Relaxed surfaces of CaTa2O4 (Pmm2)

Miller indices refer to the conventional cell with roughly a = 5.8 Å, b = 6.0 Å, c = 5.0 Å. A slab's termination, or an adsorbate's site, needn't be the most stable one. Unless it was free, the lattice is the bulk crystal's, which may come from another functional.

A (010) slab (8 Ca, 32 O and 16 Ta atoms), relaxed in r2SCAN:
56
Lattice="5.0287 0 0 0 11.6268 0 0 0 27.0063" pbc="T T F"
Ca 3.307 2.942 7.791
Ca 0.799 10.219 7.783
O 1.642 0.045 9.214
O 4.145 1.523 9.236
O 1.658 2.942 9.235
O 4.148 4.361 9.215
O 1.663 5.844 9.246
O 1.639 8.809 9.216
O 4.169 10.227 9.223
O 4.168 7.355 9.265
Ta 5.004 5.869 10.431
Ta 4.985 0.065 10.505
Ta 2.468 1.486 10.544
Ta 5.021 2.958 10.55
Ta 2.471 4.432 10.527
Ta 2.488 7.311 10.469
Ta 5.005 8.758 10.538
Ta 2.492 10.23 10.531
O 1.618 0.042 11.812
O 1.658 2.958 11.835
O 4.173 4.432 11.847
O 1.617 5.882 11.77
O 4.162 7.295 11.836
O 1.666 8.762 11.803
O 4.162 1.494 11.881
O 4.172 10.24 11.87
Ca 0.114 0.051 13.535
Ca 3.212 2.954 13.517
Ca 0.114 5.864 13.472
Ca 3.212 8.768 13.489
O 4.172 4.426 15.136
O 4.162 7.308 15.125
O 1.617 0.068 15.237
O 4.162 1.482 15.17
O 1.666 2.949 15.204
O 1.618 5.856 15.194
O 1.658 8.771 15.171
O 4.173 10.245 15.16
Ta 2.488 1.498 16.537
Ta 5.005 2.944 16.468
Ta 2.492 4.417 16.475
Ta 4.985 5.878 16.501
Ta 2.468 7.299 16.462
Ta 5.021 8.771 16.456
Ta 2.471 10.246 16.479
Ta 5.004 0.056 16.575
O 4.168 1.542 17.741
O 1.663 0.03 17.76
O 1.639 2.996 17.79
O 4.169 4.413 17.784
O 1.642 5.859 17.792
O 4.145 7.336 17.77
O 1.658 8.755 17.772
O 4.148 10.175 17.791
Ca 0.799 4.406 19.223
Ca 3.307 8.755 19.216

A (010) slab (4 Ca, 16 O and 8 Ta atoms), relaxed in r2SCAN with the first 14 atoms held:
28
Lattice="5.0287 0 0 0 5.8134 0 0 0 25.3559" pbc="T T F"
O 1.66 0 10.151
O 4.193 1.45 10.202
O 1.683 2.907 10.159
O 4.193 4.363 10.202
Ca 0.142 0 11.853
Ca 3.232 2.907 11.853
O 4.193 1.45 13.503
O 1.683 2.907 13.546
O 4.193 4.363 13.503
O 1.66 0 13.555
Ta 5.021 0 14.849
Ta 2.505 1.447 14.849
Ta 0.017 2.907 14.849
Ta 2.505 4.366 14.849
O 1.67 0 7.67
O 4.176 1.501 7.694
O 1.701 2.907 7.688
O 4.176 4.312 7.694
Ta 4.989 0 8.816
Ta 2.498 1.415 8.85
Ta 2.498 4.398 8.85
Ta 0.056 2.907 8.855
O 1.654 0 16.147
O 1.679 2.907 16.149
O 4.2 1.446 16.208
O 4.2 4.368 16.208
Ca 3.196 2.907 17.752
Ca 0.295 0 17.901
